Relaxed point defects in Cu5BeMg9Al5Te20 (I-4)

Each is one defect in a periodic cell, named by the atoms that it adds and removes. Nearby atoms may have rearranged, and its site needn't be the most stable one. Unless it was free, the lattice is the bulk crystal's, which may come from another functional.

Al in place of one Mg atom (Al21Be4Cu20Mg35Te80, charge +1), relaxed in r2SCAN+rVV10:
160
Lattice="0 13.8759 -12.256 13.8759 0 -12.256 -13.8759 0 -12.256" pbc="T T T"
Te 0.564 11.847 -31.987
Cu 1.418 9.784 -30.68
Cu -4.12 12.46 -30.615
Be -0.015 13.867 -30.642
Te -2.055 13.305 -29.292
Te -0.521 8.952 -29.169
Te -6.15 11.679 -29.151
Te 3.374 10.422 -29.126
Mg -1.374 11.128 -27.671
Al 0.007 6.935 -27.573
Al 2.717 12.475 -27.645
Mg 6.938 13.873 -27.579
Mg 4.192 8.32 -27.489
Al -5.572 9.613 -27.516
Te -3.522 10.334 -26.067
Te -9.087 12.991 -26.067
Te 4.77 12.992 -26.076
Te -2.015 6.412 -25.98
Te 2.022 7.469 -25.973
Te 0.721 11.923 -26.034
Te 6.38 8.964 -25.865
Cu 5.524 11.023 -24.562
Mg -1.337 4.172 -24.499
Cu 2.865 5.542 -24.453
Be 6.941 6.95 -24.51
Cu -2.874 8.367 -24.501
Mg 1.325 9.703 -24.507
Cu -8.35 11.02 -24.539
Mg -4.179 12.543 -24.517
Mg 9.716 12.538 -24.537
Cu 0.006 13.873 -24.505
Te -4.917 7.503 -23.167
Te 4.928 6.409 -23.133
Te 8.955 7.514 -23.149
Te 7.471 11.846 -23.052
Te 1.956 0.721 -22.995
Te -3.566 3.487 -22.994
Te -0.902 9.106 -22.968
Te -10.312 10.39 -22.991
Te 3.561 10.407 -23.002
Te -6.41 11.862 -23.04
Te 11.936 13.145 -23.004
Te -1.954 13.151 -22.992
Te 0.886 4.772 -22.949
Mg 5.557 4.193 -21.531
Al -4.213 5.547 -21.514
Mg -0.02 6.937 -21.462
Al -9.658 8.332 -21.508
Al 4.175 8.361 -21.511
Mg -5.564 9.682 -21.533
Mg 8.351 9.705 -21.529
Mg -2.726 1.38 -21.375
Al 1.395 2.716 -21.384
Al -1.414 11.149 -21.389
Al 12.494 11.157 -21.388
Mg -11.128 12.5 -21.355
Al 6.985 13.848 -21.445
Mg 2.713 12.478 -21.348
Te 3.452 3.365 -19.901
Te -6.211 4.994 -19.908
Te 7.649 5.031 -19.903
Te -2.165 6.057 -19.937
Te -11.704 7.808 -19.939
Te 2.155 7.814 -19.938
Te -7.664 8.892 -19.902
Te -3.458 10.504 -19.894
Te 10.44 10.499 -19.889
Te -4.91 0.543 -19.845
Te 6.19 8.976 -19.843
Te -8.955 13.346 -19.847
Te 4.952 13.253 -19.786
Te -0.563 2.022 -19.731
Te 0.543 11.852 -19.726
Mg -5.593 2.79 -18.368
Mg 8.262 2.789 -18.374
Cu -1.414 4.084 -18.42
Mg -11.098 5.576 -18.403
Mg 2.757 5.578 -18.396
Cu -6.929 6.946 -18.38
Cu 6.93 6.977 -18.367
Mg -2.743 8.287 -18.392
Mg 11.133 8.267 -18.397
Cu 1.449 9.802 -18.439
Mg -8.275 11.111 -18.369
Al 5.593 11.102 -18.375
Cu -4.09 12.473 -18.352
Cu 4.072 1.405 -18.343
Te 2.007 0.555 -17.033
Te -2.03 13.317 -17.034
Te -3.371 3.458 -16.86
Te 10.497 3.454 -16.873
Te -13.343 4.924 -16.922
Te 0.525 4.92 -16.911
Te -8.888 6.218 -16.867
Te 4.982 6.196 -16.871
Te 8.903 7.648 -16.866
Te -4.969 7.668 -16.865
Te -0.484 8.969 -16.918
Te 3.46 10.454 -16.933
Te -7.821 2.183 -16.832
Te 6.047 2.161 -16.829
Te -6.051 11.712 -16.826
Al -2.723 1.398 -15.384
Al 11.147 1.4 -15.385
Mg 1.373 2.738 -15.404
Mg -12.5 2.766 -15.394
Mg -1.377 11.134 -15.416
Al 2.749 12.526 -15.391
Mg -6.957 0.029 -15.332
Al 0.003 6.939 -15.319
Al -5.535 9.663 -15.26
Al -8.34 4.234 -15.249
Al 5.543 4.2 -15.249
Mg 9.686 5.538 -15.214
Mg -4.19 5.569 -15.224
Mg 4.212 8.284 -15.24
Te -4.784 0.873 -13.83
Te 9.097 0.885 -13.811
Te -0.73 1.948 -13.769
Te 13.148 1.95 -13.78
Te -10.386 3.578 -13.757
Te 3.481 3.565 -13.77
Te -3.478 10.31 -13.775
Te 0.758 11.909 -13.808
Te -2.011 6.415 -13.716
Te 2.026 7.481 -13.734
Te -6.379 4.921 -13.6
Te 7.493 4.9 -13.593
Te 6.362 8.955 -13.598
Mg -9.701 1.349 -12.259
Mg 4.168 1.332 -12.276
Cu 8.337 2.839 -12.273
Cu -5.53 2.85 -12.302
Cu 0.016 13.865 -12.275
Mg -1.338 4.173 -12.24
Cu 2.855 5.533 -12.223
Be 6.935 6.923 -12.246
Cu -2.857 8.355 -12.212
Mg 1.343 9.703 -12.235
Te 4.911 6.371 -10.901
Te -7.465 2.022 -10.785
Te 6.392 1.984 -10.758
Te 1.965 0.714 -10.72
Te -3.572 3.489 -10.745
Te 0.89 4.77 -10.698
Te -0.883 9.102 -10.696
Mg 5.564 4.192 -9.275
Al -4.216 5.545 -9.257
Al -6.942 0.004 -9.187
Mg 0.007 6.936 -9.193
Mg -2.753 1.38 -9.106
Al 1.394 2.718 -9.126
Te -2.163 6.048 -7.692
Te -4.929 0.547 -7.592
Te 3.468 3.327 -7.645
Te -0.566 2.026 -7.479
Cu -1.413 4.084 -6.163
Be -0.016 0.005 -6.128
Cu 4.093 1.375 -6.077
Te 2.015 0.576 -4.783

Cu in place of one Be atom (Al20Be3Cu21Mg36Te80, charge -1), relaxed in r2SCAN+rVV10:
160
Lattice="0 13.8759 -12.256 13.8759 0 -12.256 -13.8759 0 -12.256" pbc="T T T"
Te 0.587 11.771 -32.027
Cu 1.423 9.752 -30.689
Cu -4.122 12.455 -30.587
Te -2.099 13.292 -29.258
Te -0.527 8.963 -29.169
Te 3.368 10.427 -29.117
Te -6.094 11.699 -29.081
Mg -1.384 11.165 -27.668
Al -0.005 6.956 -27.579
Al 2.758 12.524 -27.644
Mg 4.192 8.335 -27.498
Al -5.543 9.665 -27.512
Te -9.108 12.998 -26.066
Te -2.018 6.408 -25.978
Te 2.021 7.484 -25.993
Te -3.49 10.305 -26.019
Te 0.75 11.927 -26.041
Te 4.808 12.974 -26.038
Te 6.378 8.959 -25.861
Cu -8.348 11.021 -24.556
Cu 0.001 0.001 -24.503
Mg -1.335 4.179 -24.491
Cu 2.868 5.545 -24.494
Be -6.938 6.939 -24.51
Cu -2.856 8.35 -24.468
Mg 1.34 9.719 -24.512
Cu 5.545 11.009 -24.529
Mg -4.179 12.542 -24.533
Mg 9.719 12.536 -24.511
Te 4.919 6.377 -23.162
Te -4.918 7.501 -23.157
Te 8.96 7.499 -23.162
Te 1.95 0.749 -22.986
Te -3.571 3.491 -23.004
Te 0.903 4.807 -22.984
Te -0.877 9.112 -22.957
Te -10.303 10.385 -23.006
Te 3.567 10.386 -22.995
Te -6.406 11.858 -23.046
Te 7.484 11.856 -23.03
Te 11.929 13.128 -22.984
Te -1.956 13.156 -22.997
Mg 5.543 4.191 -21.525
Al -4.21 5.544 -21.511
Mg -0.001 6.941 -21.454
Al -9.664 8.333 -21.511
Al 4.218 8.332 -21.512
Mg -5.566 9.685 -21.533
Mg 8.337 9.685 -21.524
Mg -2.712 1.383 -21.357
Al 1.353 2.757 -21.38
Al 12.526 11.12 -21.38
Al -1.398 11.16 -21.39
Mg -11.16 12.493 -21.358
Mg 2.752 12.498 -21.362
Al -6.953 13.87 -21.445
Te -4.913 0.527 -19.855
Te 3.451 3.367 -19.906
Te -6.206 4.983 -19.9
Te 7.663 4.986 -19.909
Te -2.176 6.096 -19.943
Te -11.697 7.78 -19.943
Te 2.168 7.816 -19.941
Te -7.668 8.895 -19.899
Te 6.215 8.892 -19.908
Te -3.454 10.512 -19.902
Te 10.43 10.509 -19.906
Te 4.93 13.344 -19.855
Te -8.96 13.351 -19.856
Te -0.584 2.105 -19.773
Te 0.562 11.852 -19.734
Cu 0.009 0.001 -18.393
Mg -5.578 2.76 -18.368
Mg 8.29 2.775 -18.375
Cu -1.422 4.124 -18.436
Mg -11.101 5.587 -18.392
Mg 2.76 5.577 -18.402
Cu -6.937 6.939 -18.384
Cu 6.938 6.939 -18.385
Mg -2.774 8.289 -18.393
Mg 11.117 8.298 -18.401
Cu 1.407 9.787 -18.423
Mg -8.298 11.118 -18.367
Mg 5.588 11.102 -18.375
Cu 4.127 1.424 -18.331
Cu -4.09 12.469 -18.346
Te 2.106 0.584 -16.998
Te -2.024 13.314 -17.035
Te -3.367 3.448 -16.865
Te 10.512 3.455 -16.867
Te -13.342 4.929 -16.913
Te 0.528 4.915 -16.914
Te -8.89 6.215 -16.86
Te 4.982 6.206 -16.868
Te -4.984 7.662 -16.86
Te 8.895 7.67 -16.868
Te -0.533 8.947 -16.914
Te 3.365 10.422 -16.868
Te -7.815 2.167 -16.826
Te 6.098 2.178 -16.823
Te -6.06 11.709 -16.827
Al -2.752 1.351 -15.392
Al 11.16 1.399 -15.379
Mg 1.386 2.713 -15.414
Mg -12.496 2.751 -15.406
Mg -1.378 11.125 -15.407
Al 2.72 12.477 -15.379
Mg -6.938 -0.001 -15.313
Mg 6.942 0.001 -15.311
Al -8.331 4.217 -15.256
Al 5.545 4.212 -15.255
Al 0.007 6.921 -15.324
Al -5.543 9.659 -15.256
Mg -4.19 5.54 -15.245
Mg 9.684 5.567 -15.234
Mg 4.193 8.31 -15.236
Te -4.803 0.903 -13.786
Te 9.113 0.879 -13.809
Te -0.746 1.949 -13.786
Te 13.155 1.957 -13.772
Te -10.385 3.567 -13.774
Te 3.491 3.573 -13.764
Te -3.488 10.31 -13.773
Te 0.723 11.92 -13.773
Te -2.019 6.393 -13.739
Te 2.02 7.469 -13.723
Te -6.375 4.918 -13.606
Te 7.501 4.92 -13.608
Te 6.376 8.958 -13.61
Cu 0.001 0.001 -12.267
Mg -9.717 1.341 -12.257
Mg 4.18 1.336 -12.276
Cu -5.542 2.868 -12.276
Cu 8.349 2.857 -12.299
Mg -1.338 4.156 -12.259
Be -6.936 6.938 -12.256
Cu 2.856 5.528 -12.212
Cu -2.867 8.331 -12.239
Mg 1.336 9.696 -12.236
Te 4.918 6.375 -10.901
Te -7.48 2.02 -10.776
Te 6.408 2.018 -10.79
Te 1.957 0.723 -10.741
Te -3.564 3.489 -10.74
Te 0.878 4.766 -10.701
Te -0.902 9.069 -10.729
Mg 5.567 4.192 -9.277
Al -4.215 5.544 -9.257
Al 6.957 0.006 -9.189
Mg 0.003 6.936 -9.198
Mg -2.75 1.379 -9.106
Al 1.4 2.718 -9.134
Te -2.166 6.061 -7.685
Te -4.928 0.535 -7.598
Te 3.455 3.367 -7.645
Te -0.562 2.027 -7.479
Cu -1.407 4.091 -6.166
Be 0.002 0.001 -6.129
Cu 4.091 1.409 -6.09
Te 2.027 0.562 -4.778
